Relaxed crystal structures

GeTa2V7S18 (P-3m1), relaxed in r2SCAN:
{"group": "P-3m1", "cell": {"a": 10.093, "c": 6.53}, "sites": [["Ta", "2d", "1/3", "2/3", 0.024], ["V", "1a", 0, 0, 0], ["V", "6g", 0.3201, 0, 0], ["Ge", "1b", 0, 0, 0.5], ["S", "6i", 0.1101, 0.8899, 0.2257], ["S", "6i", 0.4491, 0.5509, 0.2151], ["S", "6i", 0.7796, 0.2204, 0.212]]}

Hf2SnV5S12 (P-1), relaxed in r2SCAN:
{"group": "P-1", "cell": {"a": 6.066, "b": 6.077, "c": 13.124, "alpha": 77.12, "beta": 77.5, "gamma": 60.71}, "sites": [["Hf", "2i", 0.2439, 0.2393, 0.2702], ["Sn", "1a", 0, 0, 0], ["V", "1h", 0.5, 0.5, 0.5], ["V", "2i", 0.1009, 0.1087, 0.7205], ["V", "2i", 0.4236, 0.4131, 0.7342], ["S", "2i", 0.0677, 0.7342, 0.8349], ["S", "2i", 0.1394, 0.4616, 0.6131], ["S", "2i", 0.2126, 0.8559, 0.3836], ["S", "2i", 0.2697, 0.6207, 0.1604], ["S", "2i", 0.3814, 0.0605, 0.8424], ["S", "2i", 0.4573, 0.7832, 0.6176]]}

SnV11S16 (P2/m), relaxed in r2SCAN:
{"group": "P2/m", "cell": {"a": 6.008, "b": 3.424, "c": 23.774, "beta": 92.28}, "sites": [["Sn", "1a", 0, 0, 0], ["V", "1c", 0, 0, 0.5], ["V", "2n", 0.492, 0.5, 0.2607], ["V", "2m", 0.9529, 0, 0.1456], ["V", "2n", 0.5182, 0.5, 0.1366], ["V", "2m", 0.0277, 0, 0.3759], ["V", "2n", 0.4637, 0.5, 0.3851], ["S", "2m", 0.6522, 0, 0.0774], ["S", "2n", 0.1463, 0.5, 0.0896], ["S", "2m", 0.3306, 0, 0.1967], ["S", "2n", 0.8176, 0.5, 0.2049], ["S", "2m", 0.6522, 0, 0.3259], ["S", "2n", 0.164, 0.5, 0.3169], ["S", "2m", 0.3276, 0, 0.4442], ["S", "2n", 0.8394, 0.5, 0.4353]]}

SnV16S24 (P-1), relaxed in r2SCAN:
{"group": "P-1", "cell": {"a": 6.867, "b": 6.907, "c": 18.208, "alpha": 84.85, "beta": 86.86, "gamma": 119.97}, "sites": [["Sn", "1a", 0, 0, 0], ["V", "2i", 0.3166, 0.3271, 0.3434], ["V", "2i", 0.3201, 0.8277, 0.3409], ["V", "2i", 0.8524, 0.8787, 0.1892], ["V", "2i", 0.8494, 0.3792, 0.1846], ["V", "2i", 0.4274, 0.4172, 0.1771], ["V", "2i", 0.4212, 0.9193, 0.1777], ["V", "2i", 0.7826, 0.7626, 0.4951], ["V", "2i", 0.7845, 0.2634, 0.4935], ["S", "2i", 0.5874, 0.2669, 0.0996], ["S", "2i", 0.5881, 0.7686, 0.1011], ["S", "2i", 0.0769, 0.2557, 0.119], ["S", "2i", 0.0747, 0.7588, 0.1186], ["S", "2i", 0.1952, 0.035, 0.2601], ["S", "2i", 0.1965, 0.5353, 0.2577], ["S", "2i", 0.6819, 0.5231, 0.2662], ["S", "2i", 0.6828, 0.0288, 0.2662], ["S", "2i", 0.4403, 0.1179, 0.4273], ["S", "2i", 0.4397, 0.6171, 0.4277], ["S", "2i", 0.9528, 0.1189, 0.4165], ["S", "2i", 0.956, 0.6219, 0.4168]]}

GeV16S24 (P-1), relaxed in r2SCAN:
{"group": "P-1", "cell": {"a": 6.887, "b": 6.898, "c": 17.821, "alpha": 84.25, "beta": 86.64, "gamma": 120.28}, "sites": [["Ge", "1a", 0, 0, 0], ["V", "2i", 0.3243, 0.3241, 0.3383], ["V", "2i", 0.3243, 0.8222, 0.3382], ["V", "2i", 0.8637, 0.8844, 0.1826], ["V", "2i", 0.8614, 0.3848, 0.1766], ["V", "2i", 0.4361, 0.4203, 0.1695], ["V", "2i", 0.436, 0.927, 0.1694], ["V", "2i", 0.784, 0.7735, 0.4941], ["V", "2i", 0.7837, 0.2733, 0.4943], ["S", "2i", 0.6032, 0.2782, 0.09], ["S", "2i", 0.6036, 0.7778, 0.0919], ["S", "2i", 0.0895, 0.263, 0.1088], ["S", "2i", 0.0893, 0.7703, 0.1088], ["S", "2i", 0.2038, 0.0352, 0.2544], ["S", "2i", 0.2057, 0.5369, 0.2513], ["S", "2i", 0.6909, 0.5241, 0.2607], ["S", "2i", 0.6908, 0.0309, 0.2606], ["S", "2i", 0.4425, 0.1103, 0.4257], ["S", "2i", 0.443, 0.6104, 0.4257], ["S", "2i", 0.9574, 0.1276, 0.4146], ["S", "2i", 0.9575, 0.6268, 0.4145]]}

SnV16S24 (P-1), relaxed in PBEsol:
{"group": "P-1", "cell": {"a": 6.563, "b": 6.322, "c": 18.061, "alpha": 84.96, "beta": 87.77, "gamma": 118.82}, "sites": [["Sn", "1a", 0, 0, 0], ["V", "2i", 0.3177, 0.3237, 0.343], ["V", "2i", 0.3178, 0.8211, 0.3429], ["V", "2i", 0.8269, 0.8655, 0.1916], ["V", "2i", 0.8251, 0.3654, 0.1886], ["V", "2i", 0.4347, 0.4173, 0.1814], ["V", "2i", 0.4347, 0.9261, 0.1814], ["V", "2i", 0.8095, 0.7803, 0.4951], ["V", "2i", 0.8092, 0.2806, 0.4952], ["S", "2i", 0.5807, 0.2663, 0.0953], ["S", "2i", 0.5838, 0.7674, 0.0973], ["S", "2i", 0.0732, 0.2552, 0.1212], ["S", "2i", 0.0732, 0.757, 0.1212], ["S", "2i", 0.188, 0.0293, 0.2571], ["S", "2i", 0.1887, 0.5302, 0.2549], ["S", "2i", 0.6822, 0.5206, 0.2744], ["S", "2i", 0.6823, 0.0239, 0.2744], ["S", "2i", 0.443, 0.1137, 0.4312], ["S", "2i", 0.4435, 0.6138, 0.4312], ["S", "2i", 0.9482, 0.1216, 0.4109], ["S", "2i", 0.9483, 0.6212, 0.4108]]}

V2S3 (P6322), relaxed in r2SCAN:
{"group": "P6_322", "cell": {"a": 5.592, "c": 11.952}, "sites": [["V", "2a", 0, 0, 0], ["V", "4f", "1/3", "2/3", 0.9986], ["V", "2c", "1/3", "2/3", 0.25], ["S", "12i", 0.3334, -0.0015, 0.3782]]}

SnV16S24 (P-1), relaxed in r2SCAN:
{"group": "P-1", "cell": {"a": 5.98, "b": 6.787, "c": 18.204, "alpha": 84.85, "beta": 83.21, "gamma": 89.99}, "sites": [["Sn", "1a", 0, 0, 0], ["V", "2i", 0.3215, 0.1596, 0.3417], ["V", "2i", 0.3216, 0.6546, 0.3413], ["V", "2i", 0.8592, 0.9562, 0.1892], ["V", "2i", 0.852, 0.4564, 0.1831], ["V", "2i", 0.4205, 0.195, 0.1776], ["V", "2i", 0.4219, 0.6931, 0.177], ["V", "2i", 0.7859, 0.3802, 0.4943], ["V", "2i", 0.7858, 0.8806, 0.494], ["S", "2i", 0.5991, 0.971, 0.1001], ["S", "2i", 0.5956, 0.4716, 0.0992], ["S", "2i", 0.0816, 0.2182, 0.1155], ["S", "2i", 0.0797, 0.7233, 0.1163], ["S", "2i", 0.2, 0.9289, 0.259], ["S", "2i", 0.1961, 0.4285, 0.257], ["S", "2i", 0.683, 0.1866, 0.2662], ["S", "2i", 0.6819, 0.6804, 0.2659], ["S", "2i", 0.4426, 0.8888, 0.4272], ["S", "2i", 0.442, 0.3882, 0.4279], ["S", "2i", 0.9581, 0.6462, 0.4155], ["S", "2i", 0.9584, 0.1465, 0.4157]]}

SnV16S24 (P-31m), relaxed in r2SCAN:
{"group": "P-31m", "cell": {"a": 5.617, "c": 25.151}, "sites": [["Sn", "1a", 0, 0, 0], ["V", "2d", "1/3", "2/3", 0.5], ["V", "2e", 0, 0, 0.2583], ["V", "2e", 0, 0, 0.1412], ["V", "4h", "1/3", "2/3", 0.1417], ["V", "2e", 0, 0, 0.3787], ["V", "4h", "1/3", "2/3", 0.3782], ["S", "6k", 0.3347, 0, 0.0833], ["S", "6k", 0.3316, 0, 0.1988], ["S", "6k", 0.669, 0, 0.3208], ["S", "6k", 0.6714, 0, 0.4384]]}
